Relaxed structures from a DFT study of these cases, among others:
- the reaction La(C2H5)* + F* + C2H6(g) → La(C2H5)2* + HF(g) at a top La atom (originally bonded to 9 F) on LaF3(0001)
- the reaction La(C2H5)2* + F* → La vacancy + LaF(C2H5)2(g) at a top La atom (originally bonded to 9 F) on LaF3(0001)
- the reaction La* + 3 F* → La vacancy + LaF3(g) at a top La atom (originally bonded to 9 F) on LaF3(0001)
- the reaction La* + 3 F* + 2 C2H6(g) → La vacancy + LaF(C2H5)2(g) + 2 HF(g) at a top La atom (originally bonded to 9 F) on LaF3(0001)
- the etch reaction LaF3(s) + 2 C2H6(g) → LaF(C2H5)2(g) + 2 HF(g) of bulk LaF3 (P-3c1)
- the reaction La(C2H5)* + F* + Zn(C2H5)2(g) → La(C2H5)2* + ZnF(C2H5)(g) at a top La atom (originally bonded to 9 F) on LaF3(0001)
- the reaction La* + 3 F* + 2 Zn(C2H5)2(g) → La vacancy + LaF(C2H5)2(g) + 2 ZnF(C2H5)(g) at a top La atom (originally bonded to 9 F) on LaF3(0001)
- a top La atom (originally bonded to 9 F) carrying 1 C2H5 (the surface has 1 F fewer) on LaF3(0001)

They can include metastable forms and reference structures, such as a clean host or a free molecule. Learned potentials proposed many of the starting structures, and made any amorphous part.

A slab (4 C, 79 F, 10 H and 27 La atoms), relaxed in r2SCAN+rVV10 with the first 24 atoms held:
120
Lattice="12.3864 0 0 6.1932 10.727 0 0 0 30" pbc="T T F"
F 9.851 0.834 6.003
F 6.738 0.966 6.004
F 1.99 1.778 6.003
F 3.66 4.408 6.004
F 12.938 4.535 6
F 8.18 5.353 6.004
F 9.845 7.982 6
F 6.738 8.114 6.003
F 14.376 8.937 6
F 10.323 3.577 6.57
F 16.513 7.152 6.57
F 10.322 10.725 6.57
F 0 0 7.025
F 6.193 3.575 7.03
F 12.386 7.151 7.018
La 8.314 2.275 7.205
La 4.007 2.389 7.205
La 12.455 2.486 7.204
La 14.505 5.848 7.205
La 10.198 5.968 7.205
La 6.259 6.062 7.205
La 8.312 9.424 7.204
La 16.392 9.543 7.204
La 12.455 9.638 7.205
F 8.257 0 8.01
F 2.066 3.576 8.009
F 8.257 7.15 8.01
F 2.27 0.899 8.419
F 5.838 1.158 8.421
F 10.472 1.521 8.412
F 8.473 4.472 8.416
F 12.028 4.733 8.412
F 4.276 5.098 8.413
F 14.654 8.052 8.406
F 5.836 8.309 8.409
F 10.473 8.665 8.408
F 8.12 2.133 9.608
F 12.672 2.388 9.607
F 3.982 2.634 9.611
F 14.303 5.716 9.606
F 6.482 5.96 9.602
F 10.183 6.203 9.609
F 8.117 9.283 9.607
F 12.667 9.531 9.616
F 16.368 9.782 9.601
F 4.129 0.006 10.362
F 10.322 3.57 10.403
F 4.131 7.15 10.369
La 6.188 1.15 10.849
La 10.284 1.211 10.836
La 12.385 4.723 10.839
La 4.089 4.794 10.837
La 8.299 4.79 10.84
La 6.193 8.292 10.829
La 10.281 8.376 10.838
La 14.495 8.36 10.828
La 2.107 1.212 10.853
F 6.188 3.577 10.863
F 12.387 7.159 10.887
F 6.196 10.719 10.862
F 2.067 3.574 11.291
F 8.259 7.153 11.277
F 14.443 10.725 11.288
F 16.628 9.273 12.049
F 4.248 2.088 12.075
F 12.127 2.386 12.064
F 8.386 2.611 12.066
F 10.45 5.701 12.068
F 5.914 5.984 12.054
F 14.623 6.193 12.059
F 12.06 9.603 12.088
F 8.458 9.787 12.068
F 10.116 0.908 13.243
F 6.535 8.324 13.248
F 14.272 8.654 13.243
F 6.495 1.173 13.331
F 1.934 1.464 13.324
F 3.951 4.475 13.252
F 12.751 4.738 13.255
F 8.114 5.096 13.255
F 10.142 8.052 13.255
F 10.326 3.584 13.656
F 4.128 7.149 13.652
F 4.126 0.012 13.816
La 16.461 9.418 14.445
La 4.114 2.284 14.496
La 8.393 2.403 14.459
La 12.324 2.483 14.465
La 10.272 5.866 14.468
La 14.582 5.96 14.462
La 6.13 6.068 14.455
La 8.35 9.557 14.497
La 12.321 9.622 14.479
F 6.214 3.592 14.591
F 12.406 7.142 14.636
F 18.536 10.717 14.584
F 2.082 3.577 15.093
F 8.251 7.143 15.096
F 14.474 10.716 15.052
F 10.395 1.781 15.668
F 8.728 4.409 15.675
F 11.841 4.54 15.666
F 4.215 5.362 15.668
F 14.917 7.987 15.658
F 5.64 8.114 15.666
F 10.444 8.838 15.673
C 2.21 0.794 16.368
C 5.648 1.042 16.364
H 6.68 0.704 16.545
H 1.363 1.494 16.482
H 5.014 0.239 16.771
H 3.024 1.328 16.878
H 7.194 9.741 16.896
H 4.588 2.934 16.956
C 5.452 2.295 17.233
H 6.311 2.969 17.179
H 8.912 9.608 17.318
C 8.07 10.309 17.256
H 5.277 2.075 18.291
H 7.811 10.567 18.287

A slab (4 C, 79 F, 10 H and 27 La atoms), relaxed in r2SCAN+rVV10 with the first 24 atoms held:
120
Lattice="12.3864 0 0 6.1932 10.727 0 0 0 30" pbc="T T F"
F 9.851 0.834 6.003
F 6.738 0.966 6.004
F 1.99 1.778 6.003
F 3.66 4.408 6.004
F 12.938 4.535 6
F 8.18 5.353 6.004
F 9.845 7.982 6
F 6.738 8.114 6.003
F 14.376 8.937 6
F 10.323 3.577 6.57
F 16.513 7.152 6.57
F 10.322 10.725 6.57
F 0 0 7.025
F 6.193 3.575 7.03
F 12.386 7.151 7.018
La 8.314 2.275 7.205
La 4.007 2.389 7.205
La 12.455 2.486 7.204
La 14.505 5.848 7.205
La 10.198 5.968 7.205
La 6.259 6.062 7.205
La 8.312 9.424 7.204
La 16.392 9.543 7.204
La 12.455 9.638 7.205
F 8.256 0 8.009
F 2.066 3.576 8.009
F 8.257 7.15 8.009
F 2.269 0.899 8.419
F 5.838 1.159 8.421
F 10.472 1.521 8.412
F 8.473 4.472 8.416
F 12.028 4.733 8.412
F 4.276 5.098 8.413
F 14.654 8.052 8.406
F 5.835 8.31 8.409
F 10.474 8.664 8.407
F 8.121 2.132 9.608
F 12.672 2.39 9.608
F 3.98 2.633 9.61
F 14.304 5.715 9.606
F 6.483 5.962 9.601
F 10.182 6.203 9.609
F 8.119 9.281 9.607
F 12.668 9.533 9.616
F 16.365 9.782 9.6
F 4.129 0.006 10.363
F 10.321 3.57 10.406
F 4.131 7.15 10.372
La 6.188 1.15 10.849
La 10.284 1.21 10.835
La 12.385 4.723 10.839
La 4.088 4.793 10.837
La 8.298 4.791 10.84
La 6.194 8.292 10.83
La 10.282 8.376 10.838
La 14.496 8.36 10.828
La 2.107 1.213 10.853
F 6.188 3.577 10.86
F 12.388 7.159 10.886
F 6.196 10.719 10.858
F 2.067 3.574 11.293
F 8.26 7.153 11.28
F 14.442 10.725 11.29
F 16.63 9.274 12.049
F 4.248 2.089 12.075
F 12.126 2.383 12.064
F 8.383 2.613 12.066
F 10.452 5.702 12.068
F 5.915 5.982 12.054
F 14.621 6.193 12.059
F 12.06 9.603 12.087
F 8.457 9.788 12.068
F 10.112 0.908 13.243
F 6.537 8.322 13.246
F 14.272 8.653 13.242
F 6.492 1.173 13.333
F 1.934 1.464 13.324
F 3.95 4.476 13.252
F 12.75 4.737 13.255
F 8.115 5.097 13.256
F 10.145 8.054 13.255
F 10.325 3.583 13.656
F 4.127 7.149 13.652
F 4.125 0.013 13.817
La 16.459 9.418 14.444
La 4.114 2.284 14.497
La 8.393 2.402 14.459
La 12.325 2.483 14.465
La 10.271 5.865 14.469
La 14.582 5.959 14.462
La 6.13 6.068 14.455
La 8.348 9.558 14.497
La 12.318 9.619 14.478
F 6.214 3.593 14.593
F 12.406 7.141 14.638
F 18.535 10.718 14.583
F 2.082 3.577 15.095
F 8.25 7.144 15.098
F 14.472 10.715 15.054
F 10.395 1.779 15.668
F 8.727 4.407 15.675
F 11.841 4.54 15.666
F 4.216 5.362 15.669
F 14.915 7.985 15.659
F 5.638 8.116 15.664
F 10.442 8.839 15.674
C 2.208 0.792 16.369
C 5.646 1.044 16.365
H 6.68 0.708 16.541
H 1.364 1.495 16.487
H 5.016 0.239 16.774
H 3.026 1.322 16.877
H 7.19 9.741 16.896
H 4.582 2.929 16.967
C 5.452 2.295 17.236
H 6.307 2.974 17.175
H 8.907 9.604 17.318
C 8.067 10.307 17.256
H 5.288 2.074 18.295
H 7.807 10.564 18.287

A slab (4 C, 79 F, 10 H and 27 La atoms), relaxed in r2SCAN+rVV10 with the first 24 atoms held:
120
Lattice="12.3864 0 0 6.1932 10.727 0 0 0 30" pbc="T T F"
F 9.851 0.834 6.003
F 6.738 0.966 6.004
F 1.99 1.778 6.003
F 3.66 4.408 6.004
F 12.938 4.535 6
F 8.18 5.353 6.004
F 9.845 7.982 6
F 6.738 8.114 6.003
F 14.376 8.937 6
F 10.323 3.577 6.57
F 16.513 7.152 6.57
F 10.322 10.725 6.57
F 0 0 7.025
F 6.193 3.575 7.03
F 12.386 7.151 7.018
La 8.314 2.275 7.205
La 4.007 2.389 7.205
La 12.455 2.486 7.204
La 14.505 5.848 7.205
La 10.198 5.968 7.205
La 6.259 6.062 7.205
La 8.312 9.424 7.204
La 16.392 9.543 7.204
La 12.455 9.638 7.205
F 8.256 0 8.016
F 2.068 3.576 8.016
F 8.256 7.149 8.017
F 2.276 0.905 8.418
F 5.835 1.149 8.42
F 10.465 1.524 8.411
F 8.481 4.477 8.416
F 12.031 4.727 8.408
F 4.268 5.102 8.412
F 14.659 8.056 8.405
F 5.837 8.301 8.409
F 10.467 8.668 8.403
F 8.098 2.149 9.605
F 12.669 2.375 9.603
F 4.009 2.643 9.614
F 14.289 5.732 9.607
F 6.474 5.931 9.604
F 10.206 6.21 9.608
F 8.106 9.294 9.605
F 12.662 9.51 9.616
F 16.384 9.787 9.599
F 4.126 0.008 10.346
F 10.324 3.568 10.384
F 4.132 7.153 10.356
La 2.104 1.211 10.849
La 10.287 1.213 10.835
La 12.379 4.724 10.836
La 4.097 4.801 10.837
La 8.303 4.783 10.842
La 6.19 8.295 10.83
La 10.288 8.382 10.838
La 14.496 8.356 10.831
La 6.181 1.146 10.85
F 6.189 3.574 10.945
F 12.389 7.157 10.949
F 6.196 10.721 10.9
F 8.25 -0.001 11.283
F 2.073 3.577 11.283
F 8.257 7.15 11.271
F 16.613 9.267 12.044
F 4.216 2.065 12.078
F 12.138 2.408 12.054
F 8.427 2.59 12.056
F 10.418 5.681 12.064
F 5.908 6.019 12.058
F 14.658 6.179 12.061
F 12.059 9.636 12.086
F 8.471 9.783 12.064
F 10.179 0.918 13.248
F 12.747 4.763 13.242
F 10.14 8.04 13.232
F 14.27 8.638 13.238
F 6.464 1.242 13.338
F 1.926 1.438 13.332
F 4.014 4.457 13.265
F 8.065 5.019 13.268
F 6.508 8.362 13.253
F 10.34 3.6 13.647
F 16.506 7.147 13.661
F 4.138 0.008 13.816
La 16.475 9.421 14.441
La 4.114 2.258 14.482
La 8.401 2.435 14.455
La 12.314 2.487 14.455
La 10.282 5.878 14.472
La 14.569 5.973 14.467
La 6.103 6.052 14.463
La 8.358 9.55 14.488
La 12.34 9.632 14.508
F 12.358 0.005 14.663
F 12.406 7.139 14.67
F 6.189 3.583 14.761
F 8.3 0.015 15.009
F 2.1 3.568 15.042
F 8.23 7.128 15.056
F 10.401 8.798 15.639
F 10.392 1.819 15.672
F 8.784 4.428 15.683
F 11.878 4.546 15.655
F 4.173 5.384 15.687
F 14.905 8.018 15.656
F 5.629 8.097 15.673
C 2.327 0.795 16.367
C 5.874 1.01 16.37
H 6.8 1.609 16.416
H 1.535 1.557 16.468
H 3.178 1.26 16.89
H 5.151 1.694 16.854
H 7.167 9.85 16.887
H 13.001 9.839 17.046
C 8.091 10.333 17.246
H 8.868 9.561 17.296
C 12.253 10.587 17.37
H 11.319 10.047 17.538
H 6.44 0.181 18.345
H 7.866 10.603 18.282

A slab (4 C, 79 F, 10 H and 27 La atoms), relaxed in r2SCAN+rVV10 with the first 24 atoms held:
120
Lattice="12.3864 0 0 6.1932 10.727 0 0 0 30" pbc="T T F"
F 9.851 0.834 6.003
F 6.738 0.966 6.004
F 1.99 1.778 6.003
F 3.66 4.408 6.004
F 12.938 4.535 6
F 8.18 5.353 6.004
F 9.845 7.982 6
F 6.738 8.114 6.003
F 14.376 8.937 6
F 10.323 3.577 6.57
F 16.513 7.152 6.57
F 10.322 10.725 6.57
F 0 0 7.025
F 6.193 3.575 7.03
F 12.386 7.151 7.018
La 8.314 2.275 7.205
La 4.007 2.389 7.205
La 12.455 2.486 7.204
La 14.505 5.848 7.205
La 10.198 5.968 7.205
La 6.259 6.062 7.205
La 8.312 9.424 7.204
La 16.392 9.543 7.204
La 12.455 9.638 7.205
F 14.446 3.571 8.005
F 8.255 7.159 8.008
F 14.458 10.725 8.003
F 2.269 0.894 8.417
F 5.848 1.178 8.415
F 10.473 1.525 8.419
F 8.454 4.467 8.408
F 12.024 4.729 8.422
F 4.285 5.081 8.396
F 14.66 8.049 8.407
F 5.832 8.315 8.413
F 10.472 8.665 8.417
F 8.155 2.115 9.617
F 12.655 2.358 9.624
F 3.95 2.61 9.608
F 14.336 5.685 9.59
F 6.471 5.99 9.6
F 10.137 6.185 9.6
F 8.102 9.317 9.628
F 12.693 9.579 9.592
F 16.387 9.785 9.62
F 10.313 3.589 10.444
F 16.502 7.137 10.38
F 10.349 10.725 10.383
F 6.18 3.574 10.704
F 12.388 7.159 10.701
La 6.215 1.157 10.843
La 12.397 4.729 10.844
La 4.083 4.776 10.803
La 8.274 4.792 10.829
La 6.174 8.287 10.841
La 10.279 8.355 10.834
La 14.484 8.364 10.815
La 2.117 1.193 10.856
La 10.281 1.226 10.86
F 6.195 10.714 10.966
F 8.252 7.181 11.242
F 14.432 3.547 11.255
F 14.464 10.713 11.295
F 14.515 6.201 12.035
F 12.114 9.504 12.039
F 4.293 2.103 12.085
F 12.075 2.413 12.1
F 8.318 2.641 12.093
F 10.534 5.792 12.064
F 5.899 5.937 12.064
F 16.616 9.212 12.079
F 8.541 9.807 12.109
F 3.694 4.434 13.147
F 8.21 5.366 13.153
F 10.091 0.871 13.278
F 6.587 0.997 13.28
F 1.924 1.474 13.348
F 12.692 4.723 13.303
F 10.237 8.125 13.323
F 6.559 8.334 13.273
F 14.305 8.554 13.27
F 10.198 3.586 13.726
F 4.174 7.055 13.703
F 4.215 0.137 13.932
F 6.197 3.637 13.985
La 14.583 5.928 14.433
La 12.344 9.53 14.41
La 8.23 2.306 14.546
La 4.111 2.46 14.486
La 12.227 2.474 14.488
La 10.245 5.861 14.456
La 6.273 6.054 14.48
La 16.487 9.355 14.464
La 8.408 9.654 14.529
F 12.408 7.094 14.679
F 18.537 10.718 14.666
F 14.381 3.596 15.129
F 8.339 7.258 15.15
F 14.435 10.574 15.108
F 8.314 4.554 15.533
F 4.356 4.979 15.53
F 10.327 1.768 15.706
F 11.688 4.494 15.724
F 14.99 7.87 15.697
F 5.631 8.049 15.707
F 10.534 9.003 15.756
C 2.316 0.82 16.409
C 6.018 1.647 16.37
H 1.553 1.604 16.54
H 5.591 0.663 16.64
H 5.254 2.345 16.774
H 3.211 1.251 16.886
H 7.152 9.885 16.935
H 8.061 1.183 17.073
H 7.632 2.897 17.198
C 7.237 1.875 17.284
H 8.857 9.575 17.312
C 8.086 10.355 17.285
H 7.021 1.743 18.349
H 7.887 10.613 18.329

A molecule (4 C, 1 F, 10 H and 1 La atoms), relaxed in r2SCAN+rVV10:
16
pbc="F F F"
La 0.755 0.908 -0.36
F 1.99 2.545 -0.888
C -0.951 0.136 -1.968
C -2.056 0.643 -1.065
H -0.954 -0.955 -2.05
H -1.006 0.566 -2.969
H -2.871 -0.058 -0.875
H -2.497 1.576 -1.419
H -1.709 0.887 -0.013
C 1.761 -1.012 0.823
C 1.003 -0.653 2.083
H 2.837 -1.06 0.986
H 1.424 -1.962 0.395
H 0.473 -1.477 2.568
H 0.167 0.095 1.917
H 1.634 -0.178 2.836

A molecule (4 C, 1 F, 10 H and 1 La atoms), relaxed in r2SCAN+rVV10:
16
pbc="F F F"
La 0.54 0.69 0.876
F 2.566 1.049 1.354
C -0.177 -1.664 0.599
C -0.908 -1.617 1.924
H 0.57 -2.458 0.57
H -0.863 -1.796 -0.243
H -1.918 -2.035 1.924
H -1.09 -0.567 2.308
H -0.352 -2.096 2.732
C -0.262 1.982 -1.061
C 0.627 1.12 -1.949
H -1.323 1.793 -1.264
H -0.07 3.045 -1.208
H 0.225 0.888 -2.94
H 0.821 0.099 -1.529
H 1.615 1.566 -2.093
